Relaxed structures from a DFT study of In on Ga's site at the threading edge (a-type) dislocation in GaN (P63mc)

They can include metastable forms and reference structures, such as a clean host or a free molecule. Learned potentials proposed many of the starting structures, and made any amorphous part.

The defect in the dipole's cell (Ga339InN340), relaxed in r2SCAN:
680
Lattice="27.1054 0 -0.0001 1.511 27.6512 -0.0001 0 0 10.3674" pbc="T T T"
Ga 16.18 1.626 -0.001
Ga 22.868 1.615 -0.001
Ga 12.816 1.773 -0.001
Ga 26.252 1.758 -0.001
Ga 2.557 1.937 -0.001
Ga 9.425 1.948 -0.001
Ga 4.122 4.736 0.001
Ga 7.866 4.754 0.001
Ga 17.974 9.809 0.002
Ga 21.074 9.775 0.002
Ga 14.91 9.946 0.001
Ga 24.166 9.852 0.002
Ga 27.196 10.046 0.001
Ga 11.895 10.132 0.001
Ga 19.519 12.545 0.003
Ga 22.58 12.566 0.003
Ga 16.496 12.694 0.002
Ga 25.589 12.765 0.001
Ga 13.5 12.896 0.001
Ga 1.446 13.055 0
Ga 10.527 13.124 0.001
Ga 4.453 13.265 -0.001
Ga 7.514 13.286 0
Ga 21.038 15.258 0
Ga 18.053 15.422 0.001
Ga 24.02 15.465 0.001
Ga 15.076 15.66 0.002
Ga 26.984 15.762 0.001
Ga 12.079 15.862 0.003
Ga 2.897 15.971 0.003
Ga 9.046 16.014 0.003
Ga 5.97 16.055 0.002
Ga 16.723 18.403 0.007
Ga 25.338 18.463 0.006
Ga 13.696 18.602 0.004
Ga 1.275 18.679 0.004
Ga 10.622 18.746 0.004
Ga 4.379 18.794 0.003
Ga 7.507 18.815 0.003
Ga 18.794 21.081 0.003
Ga 23.266 21.104 0.001
Ga 15.555 21.282 -0.001
Ga 12.331 21.447 0
Ga 2.661 21.487 0
Ga 9.115 21.541 0.001
Ga 5.894 21.557 0
Ga 17.477 23.895 0.005
Ga 24.592 23.914 0.005
Ga 14.125 24.079 0
Ga 27.965 24.103 0.001
Ga 4.202 24.244 0
Ga 10.802 24.228 0
Ga 7.506 24.285 0
Ga 15.934 26.668 0.001
Ga 26.146 26.672 0.001
Ga 2.446 26.845 0
Ga 12.549 26.841 0
Ga 5.835 26.995 -0.001
Ga 9.174 26.993 -0.001
N 17.977 9.817 1.947
N 21.078 9.78 1.946
N 24.171 9.86 1.945
N 14.906 9.956 1.948
N 11.877 10.147 1.946
N 27.212 10.055 1.944
N 3.036 10.376 1.925
N 8.943 10.42 1.925
N 5.989 10.651 1.901
N 19.526 12.562 1.938
N 22.573 12.583 1.937
N 16.503 12.706 1.943
N 25.582 12.775 1.94
N 13.508 12.916 1.946
N 1.437 13.066 1.938
N 10.533 13.137 1.94
N 4.439 13.293 1.931
N 7.527 13.315 1.931
N 21.037 15.294 1.921
N 18.047 15.429 1.933
N 24.023 15.472 1.932
N 15.082 15.683 1.945
N 26.976 15.78 1.942
N 12.087 15.88 1.945
N 2.887 15.989 1.941
N 9.057 16.032 1.942
N 5.97 16.069 1.941
N 19.572 18.108 1.91
N 22.488 18.126 1.909
N 16.689 18.435 1.943
N 25.368 18.492 1.941
N 13.682 18.62 1.946
N 1.288 18.693 1.944
N 4.384 18.801 1.946
N 7.51 18.821 1.947
N 10.621 18.757 1.947
N 18.578 21.15 1.938
N 23.474 21.171 1.936
N 15.484 21.298 1.95
N 26.587 21.339 1.949
N 19.521 1.533 1.962
N 16.188 1.592 1.965
N 22.861 1.578 1.965
N 12.815 1.749 1.964
N 26.253 1.729 1.964
N 2.561 1.912 1.967
N 9.42 1.927 1.967
N 5.995 2.088 1.974
N 17.881 4.281 1.959
N 21.165 4.266 1.959
N 24.475 4.338 1.961
N 14.584 4.375 1.961
N 0.732 4.497 1.963
N 11.241 4.537 1.964
N 4.168 4.708 1.972
N 7.817 4.728 1.973
N 19.524 7.011 1.954
N 22.734 7.032 1.954
N 16.322 7.076 1.955
N 25.956 7.146 1.955
N 13.119 7.215 1.956
N 2.094 7.362 1.953
N 9.892 7.415 1.954
N 5.212 7.797 1.952
N 6.781 7.808 1.953
N 12.311 21.447 1.953
N 2.682 21.483 1.952
N 9.112 21.537 1.954
N 5.9 21.551 1.953
N 17.504 23.884 1.974
N 24.566 23.899 1.973
N 14.128 24.064 1.962
N 27.963 24.083 1.961
N 4.201 24.224 1.96
N 10.804 24.212 1.961
N 7.507 24.269 1.96
N 19.35 26.462 1.971
N 22.715 26.462 1.971
N 15.935 26.64 1.965
N 26.146 26.639 1.964
N 2.446 26.816 1.964
N 12.551 26.817 1.964
N 5.832 26.969 1.966
N 9.178 26.969 1.966
N 21.031 23.624 2.121
Ga 19.914 19.935 2.493
Ga 22.142 19.951 2.49
Ga 17.848 0.677 2.59
Ga 21.194 0.676 2.589
Ga 14.468 0.83 2.592
Ga 24.588 0.826 2.592
Ga 0.89 1.002 2.593
Ga 11.082 1.006 2.593
Ga 4.308 1.172 2.591
Ga 7.679 1.174 2.591
Ga 16.215 3.441 2.591
Ga 19.52 3.382 2.591
Ga 22.832 3.426 2.591
Ga 12.879 3.591 2.592
Ga 26.187 3.567 2.592
Ga 2.484 3.752 2.596
Ga 9.498 3.771 2.596
Ga 5.995 3.968 2.597
Ga 17.908 6.124 2.592
Ga 21.135 6.109 2.592
Ga 14.685 6.219 2.592
Ga 24.375 6.179 2.592
Ga 0.53 6.334 2.591
Ga 11.448 6.379 2.591
Ga 3.819 6.532 2.592
Ga 8.175 6.554 2.594
Ga 19.52 8.85 2.595
Ga 16.401 8.918 2.596
Ga 22.65 8.87 2.595
Ga 25.758 8.982 2.596
Ga 13.323 9.059 2.596
Ga 1.701 9.187 2.597
Ga 10.291 9.247 2.597
Ga 4.612 9.553 2.59
Ga 7.378 9.571 2.59
Ga 17.979 11.649 2.595
Ga 21.058 11.609 2.594
Ga 24.132 11.691 2.594
Ga 14.945 11.799 2.595
Ga 27.153 11.896 2.593
Ga 11.945 11.998 2.594
Ga 3.009 12.197 2.593
Ga 8.973 12.241 2.593
Ga 5.989 12.406 2.592
Ga 19.512 14.378 2.592
Ga 22.575 14.398 2.591
Ga 16.499 14.538 2.593
Ga 25.583 14.606 2.591
Ga 13.523 14.764 2.593
Ga 1.44 14.896 2.593
Ga 10.529 14.968 2.593
Ga 4.448 15.097 2.595
Ga 7.507 15.119 2.595
Ga 21.036 17.09 2.576
Ga 18.057 17.247 2.588
Ga 24.014 17.288 2.588
Ga 15.126 17.528 2.594
Ga 26.941 17.615 2.594
Ga 12.113 17.717 2.593
Ga 2.864 17.811 2.594
Ga 5.953 17.889 2.594
Ga 9.051 17.855 2.594
Ga 16.972 20.257 2.59
Ga 25.091 20.307 2.59
Ga 1.123 20.516 2.588
Ga 13.852 20.451 2.588
Ga 4.31 20.627 2.59
Ga 7.504 20.649 2.591
Ga 10.689 20.587 2.59
Ga 19.144 22.906 2.627
Ga 22.92 22.925 2.625
Ga 15.751 23.118 2.586
Ga 26.327 23.155 2.586
Ga 2.567 23.311 2.588
Ga 12.427 23.279 2.588
Ga 5.866 23.384 2.59
Ga 9.142 23.372 2.59
Ga 21.031 25.55 2.616
Ga 17.594 25.721 2.588
Ga 24.476 25.733 2.588
Ga 14.201 25.898 2.591
Ga 27.889 25.913 2.591
Ga 4.169 26.063 2.59
Ga 7.506 26.112 2.59
Ga 10.835 26.053 2.59
N 17.912 6.129 4.546
N 21.128 6.115 4.545
N 14.709 6.219 4.545
N 24.35 6.184 4.544
N 0.448 6.325 4.541
N 11.533 6.366 4.542
N 3.562 6.491 4.522
N 8.438 6.511 4.522
N 19.516 8.844 4.539
N 16.403 8.907 4.539
N 22.644 8.864 4.538
N 13.341 9.043 4.538
N 25.742 8.97 4.536
N 1.663 9.168 4.532
N 10.333 9.224 4.534
N 4.54 9.539 4.502
N 7.454 9.556 4.503
N 17.969 11.632 4.534
N 21.057 11.595 4.533
N 24.14 11.674 4.532
N 14.938 11.783 4.537
N 27.158 11.881 4.533
N 11.942 11.977 4.537
N 3.005 12.191 4.524
N 8.979 12.234 4.525
N 5.99 12.371 4.513
N 19.5 14.349 4.523
N 22.588 14.37 4.522
N 16.493 14.526 4.532
N 25.591 14.596 4.53
N 13.516 14.745 4.538
N 1.446 14.886 4.532
N 10.522 14.957 4.534
N 4.454 15.081 4.529
N 7.5 15.102 4.529
N 21.038 17.013 4.493
N 18.083 17.244 4.517
N 23.991 17.287 4.517
N 15.144 17.514 4.538
N 26.925 17.606 4.535
N 12.117 17.706 4.54
N 2.859 17.803 4.537
N 9.048 17.846 4.539
N 5.95 17.883 4.537
N 20.245 19.856 4.541
N 21.815 19.867 4.54
N 17.123 20.246 4.545
N 24.945 20.299 4.544
N 13.899 20.448 4.548
N 28.183 20.517 4.546
N 4.296 20.632 4.546
N 10.7 20.588 4.547
N 7.502 20.653 4.546
N 17.844 0.703 4.556
N 21.198 0.704 4.556
N 14.468 0.854 4.556
N 24.588 0.855 4.555
N 0.889 1.031 4.557
N 11.083 1.03 4.557
N 4.313 1.205 4.562
N 7.675 1.205 4.562
N 19.519 3.398 4.552
N 22.83 3.446 4.552
N 16.216 3.458 4.552
N 12.887 3.605 4.553
N 26.179 3.587 4.553
N 2.471 3.767 4.56
N 9.512 3.781 4.561
N 5.995 4.027 4.573
N 19.189 22.936 4.593
N 22.877 22.956 4.591
N 15.77 23.127 4.555
N 26.309 23.168 4.554
N 2.56 23.328 4.552
N 12.433 23.292 4.553
N 5.864 23.399 4.551
N 9.143 23.385 4.551
N 21.031 25.588 4.591
N 17.597 25.743 4.556
N 24.474 25.759 4.555
N 14.203 25.92 4.556
N 27.886 25.94 4.555
N 4.171 26.091 4.556
N 7.505 26.133 4.555
N 10.831 26.077 4.556
Ga 4.885 7.715 5.086
Ga 7.111 7.731 5.088
Ga 16.185 1.617 5.181
Ga 19.521 1.556 5.182
Ga 22.863 1.607 5.181
Ga 12.817 1.772 5.183
Ga 26.25 1.756 5.183
Ga 2.556 1.936 5.183
Ga 9.425 1.948 5.183
Ga 5.995 2.122 5.18
Ga 17.881 4.295 5.181
Ga 21.163 4.282 5.181
Ga 14.59 4.388 5.179
Ga 24.467 4.356 5.18
Ga 0.712 4.511 5.178
Ga 11.262 4.547 5.177
Ga 4.122 4.736 5.184
Ga 7.866 4.754 5.185
Ga 19.522 7.015 5.182
Ga 22.72 7.037 5.182
Ga 16.334 7.077 5.181
Ga 25.911 7.148 5.18
Ga 13.166 7.212 5.179
Ga 1.946 7.353 5.18
Ga 10.042 7.402 5.18
Ga 17.974 9.809 5.186
Ga 21.074 9.774 5.185
Ga 14.911 9.946 5.185
Ga 24.166 9.852 5.186
Ga 27.195 10.046 5.185
Ga 11.895 10.132 5.185
Ga 3.013 10.375 5.18
Ga 8.969 10.417 5.18
Ga 5.99 10.575 5.168
Ga 19.519 12.545 5.186
Ga 22.58 12.566 5.186
Ga 16.497 12.694 5.185
Ga 25.589 12.765 5.184
Ga 13.501 12.897 5.185
Ga 1.445 13.056 5.183
Ga 10.527 13.124 5.184
Ga 4.452 13.265 5.183
Ga 7.515 13.286 5.184
Ga 21.038 15.258 5.184
Ga 18.053 15.423 5.185
Ga 24.019 15.466 5.184
Ga 15.078 15.663 5.185
Ga 26.982 15.765 5.185
Ga 12.08 15.863 5.187
Ga 2.896 15.972 5.186
Ga 9.047 16.014 5.187
Ga 5.969 16.055 5.186
Ga 19.648 18.094 5.182
Ga 22.416 18.111 5.182
Ga 16.73 18.412 5.188
Ga 25.33 18.473 5.188
Ga 13.699 18.604 5.188
Ga 1.272 18.681 5.188
Ga 10.623 18.746 5.188
Ga 4.378 18.794 5.187
Ga 7.507 18.815 5.187
Ga 18.84 21.101 5.184
Ga 23.219 21.123 5.182
Ga 15.568 21.285 5.183
Ga 26.506 21.331 5.183
Ga 12.335 21.447 5.184
Ga 2.657 21.487 5.183
Ga 9.116 21.541 5.184
Ga 5.893 21.557 5.184
Ga 21.031 23.701 5.203
Ga 17.508 23.901 5.186
Ga 24.563 23.919 5.185
Ga 14.135 24.078 5.183
Ga 27.955 24.102 5.183
Ga 4.2 24.243 5.183
Ga 10.805 24.228 5.183
Ga 7.506 24.285 5.183
Ga 19.336 26.5 5.184
Ga 22.728 26.502 5.184
Ga 15.936 26.665 5.184
Ga 26.144 26.669 5.185
Ga 2.445 26.844 5.184
Ga 12.551 26.84 5.184
Ga 5.835 26.994 5.183
Ga 9.175 26.993 5.182
N 19.521 1.533 7.148
N 16.186 1.595 7.147
N 22.863 1.581 7.147
N 26.254 1.73 7.147
N 12.814 1.75 7.148
N 17.881 4.281 7.143
N 21.165 4.267 7.143
N 24.475 4.339 7.144
N 14.583 4.376 7.144
N 0.732 4.497 7.147
N 11.24 4.538 7.148
N 19.524 7.011 7.137
N 22.734 7.032 7.137
N 16.322 7.076 7.138
N 25.957 7.147 7.138
N 13.119 7.215 7.14
N 2.094 7.362 7.136
N 9.891 7.415 7.137
N 5.212 7.797 7.135
N 6.781 7.808 7.136
N 17.977 9.817 7.13
N 21.078 9.781 7.129
N 24.171 9.86 7.129
N 14.906 9.956 7.132
N 11.877 10.147 7.13
N 27.212 10.055 7.127
N 3.036 10.376 7.108
N 8.943 10.42 7.109
N 5.989 10.651 7.085
N 19.526 12.562 7.121
N 22.573 12.583 7.121
N 16.503 12.706 7.126
N 25.582 12.775 7.124
N 13.508 12.916 7.129
N 1.437 13.066 7.121
N 10.533 13.136 7.123
N 4.439 13.293 7.114
N 7.527 13.315 7.115
N 21.037 15.294 7.104
N 18.047 15.429 7.117
N 24.023 15.472 7.116
N 15.082 15.682 7.128
N 26.976 15.779 7.125
N 12.087 15.879 7.128
N 2.887 15.989 7.124
N 9.057 16.032 7.126
N 5.97 16.069 7.125
N 19.572 18.11 7.096
N 22.487 18.127 7.095
N 16.688 18.433 7.124
N 25.37 18.49 7.122
N 13.681 18.619 7.13
N 1.288 18.692 7.128
N 4.385 18.8 7.13
N 7.51 18.821 7.131
N 10.621 18.757 7.131
N 18.573 21.135 7.106
N 23.48 21.155 7.105
N 15.482 21.298 7.134
N 26.588 21.339 7.133
N 12.31 21.447 7.136
N 2.683 21.483 7.136
N 9.112 21.538 7.137
N 5.9 21.551 7.137
N 17.483 23.893 7.144
N 24.587 23.908 7.143
N 14.124 24.065 7.143
N 27.967 24.084 7.143
N 4.203 24.225 7.143
N 10.803 24.212 7.144
N 7.507 24.27 7.144
N 19.335 26.472 7.149
N 22.729 26.471 7.149
N 15.932 26.642 7.149
N 26.148 26.641 7.149
N 2.447 26.816 7.147
N 12.55 26.817 7.147
N 5.832 26.969 7.15
N 9.178 26.969 7.15
N 2.562 1.912 7.15
N 9.42 1.927 7.151
N 5.995 2.089 7.157
N 4.168 4.708 7.156
N 7.817 4.728 7.157
N 21.03 23.644 7.195
Ga 19.914 19.937 7.681
Ga 22.142 19.953 7.679
Ga 19.102 22.9 7.75
Ga 22.962 22.919 7.75
Ga 17.844 0.682 7.775
Ga 21.199 0.681 7.775
Ga 14.467 0.832 7.775
Ga 24.59 0.828 7.775
Ga 0.891 1.003 7.777
Ga 11.082 1.006 7.777
Ga 4.309 1.172 7.774
Ga 7.679 1.174 7.774
Ga 16.214 3.443 7.775
Ga 19.52 3.383 7.775
Ga 22.834 3.428 7.775
Ga 12.879 3.591 7.775
Ga 26.188 3.568 7.776
Ga 2.484 3.753 7.78
Ga 9.497 3.771 7.78
Ga 5.995 3.968 7.781
Ga 17.908 6.125 7.776
Ga 21.135 6.109 7.776
Ga 14.684 6.22 7.775
Ga 24.375 6.179 7.775
Ga 0.53 6.334 7.775
Ga 11.448 6.38 7.775
Ga 3.819 6.532 7.776
Ga 8.175 6.554 7.777
Ga 19.52 8.85 7.778
Ga 16.401 8.918 7.779
Ga 22.65 8.87 7.779
Ga 25.758 8.982 7.78
Ga 13.323 9.059 7.78
Ga 1.701 9.187 7.781
Ga 10.291 9.247 7.781
Ga 4.612 9.553 7.774
Ga 7.378 9.571 7.774
Ga 17.979 11.649 7.779
Ga 21.058 11.609 7.778
Ga 24.132 11.691 7.778
Ga 14.945 11.799 7.779
Ga 27.153 11.896 7.777
Ga 11.945 11.998 7.777
Ga 3.009 12.197 7.776
Ga 8.973 12.241 7.777
Ga 5.989 12.406 7.776
Ga 19.512 14.378 7.775
Ga 22.575 14.398 7.775
Ga 16.499 14.538 7.776
Ga 25.583 14.605 7.775
Ga 13.523 14.763 7.776
Ga 1.44 14.896 7.776
Ga 10.528 14.968 7.777
Ga 4.448 15.097 7.778
Ga 7.507 15.119 7.778
Ga 21.036 17.09 7.759
Ga 18.057 17.247 7.772
Ga 24.014 17.288 7.771
Ga 15.125 17.526 7.776
Ga 26.942 17.613 7.776
Ga 12.112 17.716 7.777
Ga 2.864 17.811 7.778
Ga 5.953 17.889 7.777
Ga 9.051 17.855 7.778
Ga 16.968 20.252 7.77
Ga 25.096 20.302 7.769
Ga 1.125 20.515 7.771
Ga 13.85 20.45 7.771
Ga 4.31 20.627 7.773
Ga 7.504 20.649 7.774
Ga 10.688 20.587 7.773
Ga 15.742 23.119 7.769
Ga 26.336 23.156 7.77
Ga 2.569 23.311 7.772
Ga 12.425 23.279 7.771
Ga 5.866 23.384 7.773
Ga 9.142 23.372 7.773
Ga 21.031 25.579 7.752
Ga 17.59 25.724 7.776
Ga 24.481 25.736 7.777
Ga 14.199 25.899 7.774
Ga 27.891 25.914 7.775
Ga 4.17 26.064 7.774
Ga 7.506 26.112 7.774
Ga 10.834 26.053 7.774
N 17.833 0.723 9.742
N 21.208 0.724 9.742
N 14.466 0.856 9.739
N 24.59 0.858 9.739
N 0.89 1.032 9.741
N 11.082 1.03 9.741
N 4.314 1.206 9.745
N 7.675 1.205 9.745
N 19.519 3.404 9.735
N 16.213 3.465 9.736
N 22.834 3.453 9.735
N 12.886 3.606 9.737
N 26.18 3.588 9.736
N 2.471 3.767 9.744
N 9.511 3.782 9.745
N 17.912 6.131 9.729
N 21.129 6.117 9.729
N 14.708 6.221 9.728
N 24.351 6.186 9.728
N 0.449 6.326 9.725
N 11.533 6.367 9.725
N 3.562 6.491 9.705
N 8.437 6.511 9.706
N 19.516 8.845 9.723
N 16.403 8.908 9.723
N 22.644 8.865 9.722
N 13.341 9.044 9.722
N 25.742 8.971 9.72
N 1.663 9.168 9.716
N 10.333 9.224 9.717
N 4.54 9.538 9.686
N 7.454 9.556 9.687
N 17.969 11.632 9.718
N 21.057 11.596 9.717
N 24.14 11.674 9.716
N 14.938 11.783 9.72
N 27.159 11.881 9.717
N 11.941 11.977 9.721
N 3.006 12.191 9.707
N 8.979 12.234 9.709
N 5.99 12.37 9.696
N 19.5 14.349 9.707
N 22.588 14.37 9.706
N 16.493 14.526 9.715
N 25.591 14.595 9.713
N 13.514 14.743 9.721
N 1.448 14.884 9.715
N 10.521 14.956 9.718
N 4.455 15.08 9.712
N 7.5 15.102 9.713
N 21.038 17.014 9.676
N 18.082 17.243 9.701
N 23.992 17.286 9.7
N 15.139 17.509 9.721
N 26.931 17.601 9.718
N 12.115 17.705 9.723
N 2.861 17.802 9.72
N 9.047 17.846 9.722
N 5.95 17.883 9.721
N 20.24 19.862 9.731
N 21.82 19.874 9.73
N 17.1 20.229 9.729
N 24.967 20.281 9.727
N 13.891 20.445 9.731
N 28.191 20.514 9.729
N 4.298 20.631 9.729
N 10.698 20.587 9.73
N 7.502 20.653 9.729
N 19.053 22.882 9.704
N 23.013 22.904 9.703
N 15.748 23.126 9.74
N 26.332 23.167 9.739
N 2.566 23.328 9.735
N 12.427 23.291 9.736
N 5.865 23.399 9.734
N 9.141 23.385 9.735
N 17.596 25.743 9.746
N 21.032 25.703 9.709
N 24.476 25.759 9.745
N 14.201 25.921 9.74
N 27.889 25.942 9.739
N 4.172 26.091 9.74
N 7.505 26.134 9.739
N 10.83 26.078 9.74
N 5.996 4.028 9.757
Ga 4.885 7.714 10.27
Ga 7.111 7.731 10.271
In 21.029 23.625 10.324
Ga 19.521 1.562 10.363
Ga 5.995 2.122 10.364
Ga 17.88 4.297 10.365
Ga 21.164 4.285 10.364
Ga 14.588 4.391 10.363
Ga 24.469 4.359 10.364
Ga 0.713 4.511 10.362
Ga 11.261 4.548 10.361
Ga 19.522 7.016 10.366
Ga 22.721 7.038 10.365
Ga 16.333 7.078 10.365
Ga 25.912 7.149 10.364
Ga 13.165 7.213 10.363
Ga 1.947 7.353 10.364
Ga 10.042 7.403 10.364
Ga 3.014 10.375 10.364
Ga 8.969 10.417 10.364
Ga 5.99 10.575 10.352
Ga 19.648 18.093 10.365
Ga 22.416 18.111 10.365
Ga 26.518 21.328 10.366
Ga 19.337 26.522 10.364
Ga 22.727 26.523 10.364
